Relaxed point defects in CoNiSi4 (P4/mmm)

Each is one defect in a periodic cell, named by the atoms that it adds and removes. Nearby atoms may have rearranged, and its site needn't be the most stable one. Unless it was free, the lattice is the bulk crystal's, which may come from another functional.

One Co vacancy (Co9Ni10Si40), relaxed in r2SCAN:
59
Lattice="3.7727 7.5453 -5.3296 3.7727 7.5453 5.3296 7.5453 -3.7727 5.3296" pbc="T T T"
Ni 5.639 5.676 -2.688
Ni 5.642 9.412 -2.688
Si 1.919 3.784 -1.322
Si 5.679 3.778 -1.319
Si 3.775 5.654 -1.301
Si 7.534 5.692 -1.322
Si 5.663 7.548 -1.301
Si 7.54 9.451 -1.319
Co 3.807 3.767 0
Co 7.586 3.807 0
Co 3.773 7.545 0
Co 7.551 7.579 0
Co 7.511 11.358 0
Si 1.82 0.001 1.276
Si 3.78 1.876 1.307
Si 7.538 1.896 1.307
Si 1.919 3.784 1.322
Si 5.679 3.778 1.319
Si 9.498 3.772 1.276
Si 11.317 5.593 1.276
Si 3.775 5.654 1.301
Si 7.534 5.692 1.322
Si 5.663 7.548 1.301
Si 9.442 7.553 1.307
Si 7.54 9.451 1.319
Si 9.422 11.311 1.307
Si 7.546 13.271 1.276
Ni 9.448 1.906 2.642
Ni 9.451 5.642 2.642
Ni 5.659 1.886 2.665
Ni 5.639 5.676 2.688
Ni 5.642 9.412 2.688
Ni 9.432 9.432 2.665
Si 5.669 0.007 4.023
Si 7.55 1.867 4.011
Si 5.649 3.765 4.023
Si 9.427 3.77 4.029
Si 7.556 5.626 4.008
Si 11.316 5.663 4.029
Si 9.412 7.54 4.011
Si 13.172 7.534 4.008
Si 7.553 9.422 4.023
Si 11.311 9.442 4.023
Si 7.544 -1.953 4.053
Si 3.774 5.725 4.053
Si 5.593 7.546 4.053
Si 13.271 11.317 4.053
Co 7.58 -0.04 5.33
Co 7.539 3.739 5.33
Co 7.505 7.511 5.33
Co 11.284 7.551 5.33
Si 7.55 1.867 6.648
Si 9.427 3.77 6.63
Si 11.316 5.663 6.63
Si 9.412 7.54 6.648
Si 7.556 5.626 6.651
Si 13.172 7.534 6.651
Ni 9.448 1.906 8.017
Ni 9.451 5.642 8.017

One Ni vacancy (Co10Ni9Si40), relaxed in r2SCAN:
59
Lattice="3.7727 7.5453 -5.3296 3.7727 7.5453 5.3296 7.5453 -3.7727 5.3296" pbc="T T T"
Co 3.789 7.563 -5.278
Ni 5.626 5.647 -2.665
Si 5.66 7.599 -1.386
Si 7.492 9.432 -1.386
Si 5.658 11.265 -1.386
Si 1.885 3.771 -1.297
Si 5.643 3.776 -1.282
Si 3.752 5.63 -1.3
Si 7.538 5.645 -1.329
Co 3.789 7.563 -0.052
Co 7.527 7.562 -0.052
Co 7.529 11.3 -0.052
Co 7.545 3.773 0
Co 3.756 3.755 0.052
Si 7.542 1.871 1.282
Si 5.673 3.766 1.329
Si 9.417 3.78 1.329
Si 3.793 5.687 1.3
Si 7.549 5.675 1.282
Si 5.66 7.547 1.297
Si 9.403 7.566 1.3
Si 7.544 9.433 1.297
Si 5.658 11.316 1.297
Si 9.416 11.321 1.282
Si 7.525 13.176 1.3
Si 1.887 0.053 1.386
Si 3.719 1.887 1.386
Si 1.886 3.719 1.386
Si 11.371 5.658 1.386
Ni 5.671 1.854 2.665
Ni 9.403 1.87 2.665
Ni 5.688 5.675 2.665
Ni 9.42 5.692 2.665
Ni 5.659 9.432 2.665
Ni 9.415 9.46 2.665
Si 11.371 5.658 3.944
Si 7.547 -1.887 4.033
Si 5.687 -0.021 4.03
Si 7.542 1.871 4.048
Si 5.673 3.766 4.001
Si 9.417 3.78 4.001
Si 3.793 5.687 4.03
Si 7.549 5.675 4.048
Si 5.66 7.547 4.033
Si 9.403 7.566 4.03
Si 7.544 9.433 4.033
Si 11.325 9.446 4.001
Si 13.22 11.315 4.048
Co 7.545 3.773 5.33
Co 11.336 7.529 5.278
Co 7.563 -0.016 5.382
Co 7.527 7.562 5.382
Si 9.447 3.769 6.612
Si 11.32 5.658 6.627
Si 9.46 7.525 6.63
Si 7.552 1.9 6.659
Si 7.538 5.645 6.659
Ni 9.464 1.898 7.994
Ni 9.448 5.63 7.994

One Si vacancy (Co10Ni10Si39), relaxed in r2SCAN:
59
Lattice="3.7727 7.5453 -5.3296 3.7727 7.5453 5.3296 7.5453 -3.7727 5.3296" pbc="T T T"
Ni 5.655 5.645 -2.668
Ni 5.599 9.433 -2.716
Si 1.883 3.739 -1.285
Si 5.659 3.773 -1.307
Si 3.772 5.646 -1.296
Si 7.531 5.659 -1.316
Si 5.623 7.557 -1.336
Si 7.509 9.444 -1.337
Co 3.786 3.767 0.008
Co 7.532 3.779 0.008
Co 11.32 3.826 0.046
Co 3.764 7.528 0.025
Co 7.512 7.568 -0.038
Co 7.537 11.332 -0.02
Si 1.916 -0.01 1.3
Si 3.755 1.867 1.303
Si 7.543 1.896 1.322
Si 9.419 3.744 1.329
Si 5.659 3.773 1.327
Si 3.775 5.649 1.322
Si 7.563 5.679 1.303
Si 5.66 7.54 1.303
Si 9.402 7.556 1.3
Si 7.554 9.437 1.297
Si 5.667 11.32 1.314
Si 9.432 11.318 1.296
Si 7.525 13.223 1.326
Ni 9.492 5.658 2.614
Ni 5.677 9.426 2.645
Ni 5.648 1.875 2.683
Ni 9.406 1.851 2.705
Ni 5.67 5.671 2.683
Ni 9.436 9.446 2.661
Si 7.545 -1.886 4.003
Si 5.663 -0.02 4.036
Si 5.659 3.773 4.016
Si 9.453 3.78 3.999
Si 7.582 5.646 3.992
Si 11.318 5.659 4.039
Si 9.467 7.533 3.994
Si 13.183 7.538 3.999
Si 5.655 7.566 4.036
Si 7.56 9.432 4.013
Si 11.319 9.444 4.034
Si 13.208 11.351 4.045
Si 7.532 1.832 4.057
Si 3.786 5.713 4.057
Co 7.553 3.759 5.309
Co 7.578 7.522 5.292
Co 7.543 -0.054 5.376
Co 11.326 7.563 5.355
Si 9.424 3.771 6.644
Si 7.537 5.654 6.627
Si 11.318 5.659 6.642
Si 9.431 7.551 6.633
Si 9.444 0.029 6.659
Si 7.565 1.867 6.655
Ni 9.457 1.921 8.034
Ni 9.414 5.665 7.975
